Relaxed surfaces of AgTlBi2Se4 (R-3m)

Miller indices refer to the conventional cell with roughly a = 4.2 Å, c = 42.3 Å. A slab's termination, or an adsorbate's site, needn't be the most stable one. Unless it was free, the lattice is the bulk crystal's, which may come from another functional.

A (0001) slab (2 Ag, 4 Bi, 8 Se and 2 Tl atoms), relaxed in r2SCAN+rVV10:
16
Lattice="4.1969 0 0 0 7.2692 0 0 0 28.5462" pbc="T T F"
Tl 0 7.237 7.56
Se 2.098 1.222 9.352
Se 0 4.844 9.38
Bi 2.098 6.036 11.001
Bi 0 2.425 11.085
Se 2.098 3.633 12.742
Se 0 0.02 12.755
Ag 2.098 1.212 14.273
Ag 0 4.846 14.273
Se 0 2.403 15.791
Se 2.098 6.059 15.805
Bi 2.098 3.657 17.546
Bi 0 7.268 17.461
Se 2.098 1.201 19.194
Se 0 4.849 19.166
Tl 0 2.456 20.986

A (0001) slab (1 Ag, 2 Bi, 4 Se and 1 Tl atoms), relaxed in r2SCAN+rVV10 with the first 3 atoms held:
8
Lattice="4.1969 0 0 -2.0984 3.6346 0 0 0 26.3981" pbc="T T F"
Ag 0 0 12.125
Se 2.098 1.212 13.646
Bi 0 2.423 15.35
Se 0 0 7.456
Bi 2.098 1.212 8.958
Se 0 2.423 10.888
Se 0 0 17.236
Tl 2.098 1.212 19.016

A (0 1 -1 11) slab (8 Ag, 16 Bi, 32 Se and 8 Tl atoms), relaxed in r2SCAN+rVV10 with the first 22 atoms held:
64
Lattice="8.3937 0 0 2.0984 19.3914 0 0 0 25.0209" pbc="T T F"
Se 4.197 3.556 10.594
Se 8.394 3.556 10.594
Tl 2.098 5.949 11.19
Tl 6.295 5.949 11.19
Se 4.197 8.342 11.787
Se 8.394 8.342 11.787
Bi 2.098 10.388 12.054
Bi 6.295 10.388 12.054
Se 4.197 12.458 12.345
Se 8.394 12.458 12.345
Ag 2.098 14.396 12.51
Ag 6.295 14.396 12.51
Se 4.197 16.333 12.676
Se 8.394 16.333 12.676
Bi 2.098 18.404 12.967
Bi 6.295 18.404 12.967
Se 2.098 1.058 13.234
Se 6.295 1.058 13.234
Tl 4.197 3.451 13.831
Tl 8.394 3.451 13.831
Se 2.098 5.844 14.427
Se 6.295 5.844 14.427
Se 2.164 2.067 7.419
Se 6.224 2.061 7.414
Ag 8.392 0.678 7.798
Bi 8.397 4.096 7.905
Bi 4.198 4.303 7.93
Se 2.093 6.143 8.134
Se 6.298 6.151 8.138
Tl 4.189 8.563 8.625
Tl 8.399 8.559 8.647
Se 2.091 10.927 9.192
Se 6.297 10.867 9.266
Bi 4.185 12.934 9.617
Bi 8.41 12.931 9.617
Se 2.095 14.919 9.824
Se 6.286 15.005 9.823
Ag 4.213 16.798 9.882
Ag 8.376 16.798 9.885
Se 2.105 18.566 9.922
Se 6.299 18.761 9.998
Bi 6.232 1.444 10.147
Bi 2.154 1.441 10.158
Bi 4.142 7.959 14.863
Bi 8.457 7.956 14.874
Se 2.095 10.03 15.023
Se 6.289 10.226 15.099
Ag 4.181 11.993 15.139
Ag 8.412 11.993 15.136
Se 2.108 13.786 15.198
Se 6.299 13.872 15.197
Bi 4.209 15.857 15.404
Bi 8.378 15.861 15.404
Se 2.097 17.924 15.755
Se 6.303 17.865 15.829
Tl 2.106 0.837 16.396
Tl 6.29 0.841 16.374
Se 8.391 3.249 16.883
Se 4.202 3.257 16.887
Bi 2.097 5.097 17.091
Bi 6.292 5.304 17.116
Ag 6.297 8.722 17.223
Se 4.131 7.333 17.602
Se 8.465 7.338 17.607

A (01-15) slab (8 Ag, 16 Bi, 32 Se and 8 Tl atoms), relaxed in r2SCAN+rVV10:
64
Lattice="4.1969 0 0 0 30.667 0 0 0 27.8158" pbc="T T F"
Se 2.098 28.341 7.079
Bi 0 26.411 7.85
Se 0 13.553 8.234
Ag 0 29.43 8.267
Se 2.098 24.394 8.357
Bi 2.098 11.75 8.492
Tl 0 21.967 8.586
Se 0 9.445 8.893
Tl 2.098 7.192 8.99
Se 2.098 19.692 9.313
Se 0 4.742 9.433
Bi 2.098 2.829 9.586
Se 0 0.684 9.919
Bi 0 17.801 9.892
Ag 2.098 29.3 10.333
Se 2.098 15.77 10.494
Se 0 27.18 10.51
Ag 0 13.947 10.941
Bi 2.098 25.077 11.1
Se 2.098 11.953 11.255
Bi 0 9.889 11.581
Se 0 23.137 11.593
Tl 2.098 20.806 12.133
Se 2.098 7.863 12.19
Se 2.098 2.889 12.304
Tl 0 5.448 12.412
Se 0 18.381 12.577
Bi 0 0.868 12.785
Se 2.098 29.479 13.113
Bi 2.098 16.367 13.18
Ag 0 27.703 13.587
Se 0 14.353 13.739
Se 2.098 25.904 14.076
Ag 2.098 12.554 14.229
Bi 0 23.89 14.636
Se 0 10.778 14.703
Bi 2.098 8.722 15.031
Se 2.098 21.876 15.239
Tl 2.098 4.142 15.404
Se 0 6.701 15.512
Se 0 1.727 15.626
Tl 0 19.451 15.683
Se 2.098 17.12 16.223
Bi 2.098 30.368 16.235
Se 0 28.304 16.561
Bi 0 15.18 16.716
Ag 2.098 26.31 16.875
Se 2.098 13.077 17.306
Se 0 24.487 17.322
Ag 0 10.957 17.483
Se 2.098 8.906 17.896
Bi 2.098 22.456 17.924
Bi 0 6.761 18.23
Se 2.098 4.848 18.383
Se 0 20.565 18.503
Tl 0 2.398 18.826
Se 2.098 0.145 18.923
Tl 2.098 18.29 19.23
Bi 0 28.507 19.324
Ag 2.098 10.827 19.549
Se 0 15.863 19.459
Se 2.098 26.704 19.582
Bi 2.098 13.846 19.966
Se 0 11.916 20.737

A (01-18) slab (4 Ag, 8 Bi, 16 Se and 4 Tl atoms), relaxed in r2SCAN+rVV10 with the first 16 atoms held:
32
Lattice="4.1969 0 0 0 17.0986 0 0 0 23.8819" pbc="T T F"
Se 2.098 1.972 10.224
Se 2.098 14.918 10.308
Bi 0 17.008 10.276
Tl 0 4.429 10.444
Ag 0 12.978 10.444
Bi 0 8.948 10.612
Se 2.098 11.038 10.58
Se 2.098 6.885 10.663
Se 0 17.011 13.219
Se 0 12.858 13.302
Bi 2.098 14.948 13.27
Tl 2.098 2.369 13.438
Ag 2.098 10.918 13.438
Bi 2.098 6.887 13.606
Se 0 8.978 13.574
Se 0 4.825 13.658
Se 0 4.046 7.394
Se 0 16.952 7.409
Bi 2.098 2.097 7.475
Tl 2.098 6.638 7.472
Ag 2.098 15.114 7.558
Se 0 9.006 7.722
Se 0 13.121 7.666
Bi 2.098 11.138 7.775
Bi 0 12.758 16.107
Se 2.098 10.774 16.215
Se 2.098 14.89 16.16
Ag 0 8.782 16.324
Tl 0 0.16 16.41
Bi 0 4.7 16.407
Se 2.098 2.752 16.487
Se 2.098 6.943 16.473
